Relaxed point defects in LuMg2 (Fd-3m)

Each is one defect in a periodic cell, named by the atoms that it adds and removes. Nearby atoms may have rearranged, and its site needn't be the most stable one. Unless it was free, the lattice is the bulk crystal's, which may come from another functional.

One interstitial H atom (HLu4Mg8), relaxed in r2SCAN with the lattice free:
13
Lattice="4.1825 -4.2104 0.0131 8.3799 0.0148 0.0189 8.3839 -8.4282 8.4597" pbc="T T T"
Mg 2.132 -2.093 0.013
Lu 5.294 -3.178 1.05
Mg 10.53 -4.21 2.118
Mg 8.425 -2.122 2.144
Lu 7.362 -5.263 3.192
Mg 10.505 -6.325 4.232
Mg 4.224 -4.226 4.23
Lu 13.649 -7.395 5.26
Mg 8.397 -6.294 6.322
Mg 10.499 -8.407 6.357
Lu 15.787 -9.467 7.411
H 9.274 -8.834 8.013
Mg 12.638 -8.42 8.455
